Relaxed surfaces of Ag4PTa7F48 (P1)

Miller indices refer to the conventional cell with roughly a = 10.1 Å, b = 10.9 Å, c = 10.1 Å, alpha = 65.2°, beta = 61.5°, gamma = 89.8°. A slab's termination, or an adsorbate's site, needn't be the most stable one. Unless it was free, the lattice is the bulk crystal's, which may come from another functional.

A (100) slab (8 Ag, 96 F, 2 P and 14 Ta atoms, net moment 8 μB), relaxed in r2SCAN+D4 with the first 54 atoms held:
120
Lattice="10.111 0 0 4.5395 9.8721 0 0 0 31.2299" pbc="T T F"
F 1.618 1.206 11.946
F 3.873 6.136 11.976
F 8.939 6.108 12.01
F 8.07 3.379 12.403
F 10.341 8.3 12.434
F 3.099 3.349 12.455
F 5.344 8.296 12.503
F 3.877 0.992 13.189
F 8.906 1.042 13.156
F 6.145 5.957 13.22
F 11.228 5.994 13.227
Ta 7.313 1.987 13.624
F 5.812 3.096 13.637
Ta 2.316 1.975 13.684
F 10.946 3.108 13.66
Ta 4.56 6.9 13.718
Ta 9.642 6.923 13.732
F 8.116 7.995 13.71
F 13.183 8.024 13.693
F 1.462 0.555 14.508
F 6.505 0.566 14.495
F 3.726 5.479 14.544
F 8.87 5.488 14.601
F 8.103 2.707 15.13
F 3.107 2.679 15.189
F 5.33 7.62 15.232
F 10.435 7.703 15.191
F 9.057 0.025 15.998
F 3.991 0.072 16.001
F 6.287 5.017 16.001
F 11.527 5.102 16.492
F 10.628 2.211 16.571
F 5.615 2.218 16.657
F 7.948 7.132 16.683
F 12.852 6.919 17.059
Ta 4.785 0.796 17.499
Ta 9.829 0.813 17.473
F 8.545 4.573 17.544
Ta 7.079 5.721 17.509
F 5.764 9.592 17.544
F 10.818 9.555 17.512
F 3.263 4.815 17.82
P 12.095 5.752 17.798
F 8.233 1.733 17.958
F 3.213 1.766 17.987
F 10.77 6.646 17.988
F 5.527 6.712 18.001
F 6.265 4.355 18.73
F 11.3 4.582 18.745
F 8.559 9.272 18.716
F 13.604 9.299 18.728
F 5.484 1.571 19.229
F 10.525 1.695 19.161
F 7.799 6.479 19.239
F 4.266 2.119 7.449
F 9.271 2.257 7.425
F 11.607 7.203 7.423
F 5.803 4.317 7.947
F 6.779 7.247 7.993
F 10.912 4.365 8.07
F 13.287 9.273 8.114
F 8.07 9.084 8.574
F 1.454 1.824 8.895
Ta 5.023 2.95 8.902
Ta 10.08 2.952 8.922
Ta 12.397 7.88 8.937
F 6.538 1.864 8.988
F 3.74 6.711 8.955
P 7.302 7.919 9.299
F 3.428 3.885 9.365
F 8.521 3.945 9.416
F 8.591 6.993 9.37
F 5.966 8.804 9.449
F 10.855 8.891 9.427
F 4.261 1.589 10.189
F 9.328 1.565 10.157
F 11.582 6.515 10.165
F 6.493 6.754 10.243
F 10.811 3.72 10.648
F 5.725 3.863 10.575
F 13.124 8.626 10.676
F 7.782 8.584 10.808
Ag 2.283 4.931 11.309
Ag 7.327 5.025 11.263
Ag 9.531 9.825 11.255
Ag 4.576 9.859 11.312
F 6.608 1.19 11.919
F 12.615 6.398 19.299
Ag 2.024 2.868 19.803
Ag 4.226 7.673 19.804
Ag 7.081 2.778 19.877
Ag 9.384 7.699 19.859
F 3.632 3.962 20.55
F 8.669 3.989 20.542
F 5.835 8.913 20.471
F 10.962 8.921 20.5
F 2.768 1.223 20.945
F 7.902 1.195 21.012
F 5.044 6.149 20.982
F 10.159 6.138 21.049
F 8.145 8.751 21.711
F 5.916 3.84 21.794
F 10.964 3.783 21.768
F 13.226 8.699 21.756
F 0.512 0.943 22.204
F 5.644 0.954 22.235
Ta 6.556 9.706 22.176
Ta 11.664 9.686 22.239
Ta 9.392 4.748 22.272
Ta 4.323 4.775 22.269
F 2.813 5.874 22.255
F 7.908 5.881 22.298
F 8.56 3.33 23.113
F 3.52 3.366 23.144
F 5.755 8.291 23.055
F 10.805 8.28 23.074
F 2.798 0.562 23.676
F 7.905 0.501 23.755
F 10.187 5.433 23.782
F 5.097 5.532 23.754

A (001) slab (8 Ag, 96 F, 2 P and 14 Ta atoms, net moment 8 μB), relaxed in r2SCAN+D4 with the first 53 atoms held:
120
Lattice="10.0409 0 0 -0.0556 10.8657 0 0 0 30.0837" pbc="T T F"
F 3.279 4.348 12.334
F 3.22 9.767 12.353
F 4.173 1.737 12.452
F 8.299 4.334 12.501
F 4.132 7.155 12.512
F 8.275 9.774 12.534
F 8.947 7.193 12.626
F 9.011 1.768 12.666
Ta 2.669 2.705 12.906
Ta 2.623 8.118 12.941
Ag 10.04 0.001 13.126
Ag 10.003 5.435 13.093
Ta 7.356 2.749 13.286
Ta 7.306 8.181 13.269
F 1.021 3.678 13.561
F 0.974 9.099 13.586
F 1.712 1.105 13.654
F 5.844 3.711 13.715
F 1.657 6.537 13.702
F 5.805 9.163 13.697
F 6.681 6.539 13.846
F 6.767 1.1 13.89
F 3.207 2.903 14.729
F 8.334 3.184 14.809
F 3.16 8.361 14.757
F 8.271 8.573 14.813
F 4.131 0.232 15.272
F 4.016 5.645 15.271
F 9.146 5.898 15.362
F 9.333 0.376 15.56
F 0.633 2.037 16.307
F 5.788 2.203 16.28
F 5.621 7.662 16.257
F 6.467 5.054 16.397
F 0.653 7.655 16.421
F 6.509 10.407 16.393
F 1.288 10.707 16.388
F 1.235 4.986 16.517
Ta 5.11 0.574 16.823
Ta 4.962 6.031 16.833
P 9.997 0.638 17.003
Ag 2.309 3.251 16.997
Ag 2.271 8.837 16.998
Ta 9.694 6.07 17.177
F 8.753 1.459 17.48
F 3.482 1.6 17.472
F 3.342 7.042 17.463
F 3.986 4.445 17.564
F 8.238 7.101 17.634
F 3.989 9.891 17.554
F 9.424 10.125 17.561
F 9.009 4.463 17.771
F 0.788 0.959 18.314
F 9.318 4.086 7.475
F 9.15 9.521 7.461
F 4.299 10.033 7.461
F 4.541 4.461 7.762
F 0.68 0.823 8.227
F 0.9 6.163 8.262
F 5.904 0.951 8.442
F 5.886 6.16 8.409
F 1.719 3.561 8.635
F 6.587 3.948 8.604
F 1.587 9.145 8.574
F 6.415 9.094 8.675
Ta 0.249 4.599 8.991
Ta 0.058 10.093 8.969
Ag 7.477 2.082 9.193
P 5.172 4.772 9.167
Ag 7.466 7.369 9.195
Ta 4.824 10.233 9.235
F 8.513 0.269 9.504
F 8.672 5.701 9.518
F 3.949 5.637 9.624
F 3.434 0.414 9.711
F 9.211 3.106 9.819
F 4.667 3.426 9.811
F 9.131 8.541 9.803
F 4.141 8.66 9.93
F 6.02 5.163 10.457
F 5.877 10.695 10.723
F 0.767 4.932 10.791
F 0.61 10.416 10.762
F 1.692 2.294 11.371
F 1.644 7.704 11.406
F 6.818 2.493 11.477
F 6.755 7.952 11.453
F 5.635 0.751 18.643
F 5.53 6.219 18.645
F 0.677 6.444 18.689
F 1.63 3.787 19.317
F 6.398 8.9 19.35
F 1.634 9.205 19.318
F 6.489 3.44 19.374
F 8.07 0.188 20.118
F 3.175 0.276 20.235
F 8.081 5.597 20.175
F 3.136 5.71 20.28
F 8.939 8.462 20.275
F 8.995 3.002 20.412
F 3.822 3.128 20.566
F 3.778 8.57 20.658
Ta 7.462 9.435 20.811
Ag 4.877 1.348 20.908
Ta 7.499 3.981 20.871
Ag 4.85 6.786 20.923
Ta 2.173 4.156 21.107
Ta 2.123 9.627 21.109
F 5.839 5.015 21.415
F 5.815 10.454 21.428
F 0.597 10.618 21.392
F 0.649 5.12 21.485
F 6.495 2.415 21.691
F 6.489 7.852 21.653
F 1.615 2.563 21.86
F 1.518 8.074 21.906
F 8.035 4.227 22.637
F 3.122 4.719 22.618
F 8.063 9.648 22.561
F 3.039 10.26 22.613

A (102) slab (12 Ag, 144 F, 3 P and 21 Ta atoms, net moment 12 μB), relaxed in r2SCAN+D4 with the first 68 atoms held:
180
Lattice="10.8658 0 0 -4.1213 17.1494 0 0 0 29.954" pbc="T T F"
F 0.79 6.403 12.029
F -1.226 15.009 12.045
F 4.235 15.025 12.079
F 6.313 6.454 12.278
F 0.444 1.688 13.304
F 5.913 1.762 13.339
F -1.652 10.299 13.346
F 3.806 10.329 13.33
F -0.417 4.565 13.64
F 4.66 7.314 13.558
F -2.44 13.14 13.611
F 3.012 13.142 13.631
F 5.227 5.068 13.724
F -0.958 7.306 13.682
F -3.038 15.872 13.703
F 2.401 15.883 13.672
Ta 0.621 6.064 13.895
P 6.055 6.389 13.865
F 6.858 7.899 13.949
Ta -1.451 14.667 13.911
Ta 3.982 14.678 13.937
F 1.713 7.768 14.026
F 2.225 5.176 14.108
F 7.431 5.667 14.123
F 0.189 13.84 14.136
F -0.455 16.416 14.086
F 4.972 16.43 14.137
F 8.574 2.3 14.228
F 1.068 10.815 14.187
F 6.482 10.891 14.228
F 5.627 13.871 14.202
F 3.172 2.268 14.251
Ag 3.454 8.497 14.939
Ag 8.734 8.488 14.936
Ag 1.309 17.135 14.979
Ag 6.743 17.127 15.012
F 5.738 6.533 15.413
F 0.257 6.279 15.709
F -1.838 14.823 15.727
F 3.552 14.856 15.74
F 1.115 3.242 15.816
F 6.535 3.278 15.813
F -0.331 9.221 15.834
F -0.94 11.802 15.801
F 1.772 0.677 15.887
F 7.193 0.706 15.874
F 5.111 9.317 15.893
F 4.519 11.915 15.885
Ta 8.174 2.467 16.041
Ta 0.688 10.945 16.009
Ta 2.761 2.435 16.063
Ta 6.146 11.057 16.055
F 2.269 9.736 16.211
F 7.688 9.768 16.217
F 4.337 1.221 16.296
F 9.77 1.267 16.266
F 9.15 4.008 16.32
F 1.672 12.479 16.306
F 7.186 12.543 16.333
F 3.732 3.969 16.367
F 2.947 6.795 16.624
F 0.842 15.339 16.608
F 8.407 6.812 16.658
F 6.364 15.39 16.857
F 2.521 2.086 17.925
F 7.979 2.115 17.909
F 0.495 10.624 17.883
F 5.964 10.698 17.918
F -1.307 6.127 7.419
F -3.398 14.662 7.398
F 4.197 6.095 7.47
F 2.184 14.738 7.765
F 8.384 4.252 9.008
F 2.381 7.04 9.023
F 7.791 7.043 9.047
F 6.223 12.858 9.042
F 5.734 15.63 9.022
F 0.519 15.683 8.964
F 3.003 4.232 9.059
Ta 9.375 5.788 9.241
F 1.021 13.406 9.21
Ta 7.301 14.342 9.223
Ta 3.955 5.793 9.291
P 1.899 14.695 9.307
F -2.413 16.014 9.415
F 2.742 16.213 9.402
F 0.134 4.932 9.499
F -0.447 7.52 9.478
F 4.97 7.544 9.537
F -1.993 13.393 9.458
F 1.094 1.859 9.628
F 5.597 4.992 9.62
F 3.248 13.952 9.64
F 6.457 1.996 9.663
F -0.911 10.479 9.688
F 4.471 10.497 9.662
Ag 1.294 8.176 10.408
Ag 6.724 8.17 10.445
Ag -0.709 16.713 10.378
Ag 4.582 16.712 10.371
F 1.548 14.902 10.849
F 6.923 14.604 11.047
F 3.466 6.026 11.092
F 8.942 5.994 11.06
F 10.483 0.305 11.225
F 9.902 2.857 11.165
F 7.851 11.431 11.184
F 2.403 11.473 11.181
F 5.052 0.451 11.289
F 4.505 3.037 11.315
F 3.041 8.928 11.274
F 8.495 8.898 11.278
Ta 0.665 2.019 11.436
Ta 6.125 2.164 11.49
Ta -1.367 10.646 11.489
Ta 4.044 10.678 11.466
F 7.657 0.864 11.646
F 2.229 0.785 11.655
F 1.634 3.557 11.741
F 0.196 9.416 11.732
F 5.629 9.465 11.703
F 7.175 3.637 11.79
F -0.416 12.188 11.809
F 5.006 12.222 11.761
F 4.693 16.25 18.124
F 1.696 4.931 18.175
F 7.125 4.934 18.165
F 6.532 7.696 18.23
F -0.39 13.464 18.182
F -0.943 16.207 18.241
F 1.099 7.683 18.261
F 5.268 14.001 18.292
P 6.087 15.322 18.439
Ta 2.67 6.463 18.487
Ta 8.091 6.464 18.506
Ta 0.633 14.967 18.462
F -3.976 16.844 18.528
F 1.739 16.665 18.621
F 3.691 8.196 18.696
F 2.243 14.094 18.7
F -3.397 14.617 18.718
F -1.145 5.646 18.833
F 4.304 5.643 18.784
F -1.76 8.192 18.756
F 5.267 2.424 18.852
F -0.178 2.56 18.875
F -2.195 11.092 18.855
F 3.262 11.121 18.906
Ag 1.999 0.262 19.486
Ag 7.59 0.279 19.492
Ag 0.009 8.949 19.575
Ag 5.445 8.95 19.555
F 5.761 15.471 19.983
F 2.245 6.627 20.295
F 7.597 6.627 20.298
F 0.262 15.191 20.273
F 3.763 0.894 20.416
F 3.233 3.503 20.425
F 1.159 12.16 20.429
F 6.58 12.181 20.359
F 9.236 1.031 20.487
F 8.677 3.622 20.489
F 1.768 9.591 20.477
F 7.188 9.609 20.48
Ta 4.835 2.604 20.675
Ta -0.568 2.753 20.706
Ta 2.795 11.334 20.719
Ta -2.656 11.363 20.661
F -1.683 12.922 20.823
F 6.405 1.331 20.868
F 0.971 1.434 20.86
F 5.854 4.12 20.925
F 0.462 4.264 20.928
F -1.074 10.115 20.932
F 4.368 10.075 20.952
F 3.763 12.883 20.959
F 4.636 2.252 22.493
F 10.149 2.412 22.531
F 2.582 11.014 22.541
F 8.02 11.11 22.496

A (101) slab (8 Ag, 96 F, 2 P and 14 Ta atoms, net moment 8 μB), relaxed in r2SCAN+D4 with the first 80 atoms held:
120
Lattice="10.2879 0 0 4.4072 9.9319 0 0 0 34.6488" pbc="T T F"
F 3.277 0.385 12.112
F 8.251 0.485 12.145
F 5.496 5.365 12.13
F 10.408 5.482 12.244
F 9.062 2.97 12.726
F 11.237 7.934 12.746
F 4.019 2.932 12.911
F 6.229 7.902 12.984
Ta 2.593 1.771 13.118
Ta 7.366 1.993 13.138
Ta 4.799 6.736 13.146
Ta 9.511 7.012 13.232
F 5.928 0.85 13.374
F 0.895 0.788 13.523
F 3.079 5.77 13.501
F 8.09 5.863 13.502
F 1.679 3.267 14.122
F 6.672 3.377 14.144
F 3.891 8.221 14.174
F 8.87 8.434 14.199
F 8.378 1.333 14.618
F 10.553 6.351 14.685
F 3.12 1.114 14.779
F 5.285 6.05 14.807
Ag 2.218 4.957 15.252
Ag 4.442 9.915 15.277
F 9.443 3.846 15.728
F 11.598 8.798 15.723
F 4.186 3.572 15.801
F 6.497 8.589 16.042
F 5.881 1.499 16.313
F 10.874 1.678 16.382
F 13.043 6.646 16.385
F 7.807 6.819 16.631
F 6.673 4.038 17.019
F 11.662 4.135 17.004
F 13.815 9.123 17
Ta 5.219 2.929 17.265
F 8.4 8.968 17.271
Ta 9.95 3.171 17.391
P 7.151 8.016 17.397
Ta 12.11 8.134 17.388
F 8.527 2.001 17.569
F 10.696 6.968 17.584
F 5.709 7.13 17.58
F 3.492 1.967 17.684
F 4.36 4.505 18.209
F 6.308 9.269 18.206
F 9.254 4.542 18.404
F 11.4 9.517 18.382
F 10.96 2.46 18.848
F 7.596 7.472 18.819
F 13.143 7.463 18.848
F 5.707 2.313 18.955
Ag 2.63 1.065 19.355
Ag 4.891 6.173 19.361
F 12.026 4.963 19.834
F 14.179 9.93 19.907
F 6.793 4.774 20.005
F 9.01 9.765 20.043
F 8.49 2.694 20.463
F 3.175 2.794 20.496
F 10.709 7.673 20.481
F 5.333 7.79 20.594
F 1.755 0.31 21.096
F 3.987 5.278 21.076
F 7.034 0.278 21.335
F 9.231 5.24 21.262
Ta 7.806 4.079 21.469
Ta 2.291 4.301 21.489
Ta 10.011 9.044 21.496
Ta 4.435 9.321 21.583
F 11.141 3.158 21.724
F 6.108 3.096 21.874
F 8.291 8.078 21.851
F 13.303 8.172 21.853
F 4.697 0.598 22.525
F 9.676 0.811 22.55
F 6.891 5.575 22.472
F 11.885 5.686 22.495
F 9.266 1.262 7.41
F 11.468 6.379 7.765
F 4.982 9.048 8.044
F 2.434 4.558 8.343
F 1.461 1.63 8.673
Ta 10.217 0.624 8.875
F 3.096 6.702 8.99
P 12.105 5.791 9.071
F 10.607 4.941 9.279
F 12.833 9.668 9.306
F 9.425 2.251 9.835
F 11.285 7.074 9.921
F 12.509 5.23 10.51
F 0.32 0.015 10.617
Ag 9.982 3.862 11.013
Ag 12.127 8.711 11.004
F 6.823 2.638 11.476
F 1.598 2.474 11.648
F 8.953 7.605 11.556
F 3.809 7.457 11.69
F 3.303 3.642 22.965
F 5.482 8.681 23.038
F 8.338 3.442 23.137
F 10.501 8.356 23.157
Ag 5.219 2.295 23.631
Ag 7.406 7.264 23.603
F 4.521 6.15 24.017
F 2.323 1.195 24.116
F 5.827 3.945 24.733
F 8.028 8.896 24.727
F 4.523 1.414 25.395
F 6.672 6.407 25.362
Ta 4.909 5.469 25.735
Ta 2.769 0.475 25.802
F 3.45 4.338 25.831
F 5.697 9.305 25.931
F 4.137 6.888 26.615
F 2.059 1.882 26.753
F 5.83 4.837 27.224
F 8.145 9.711 27.231
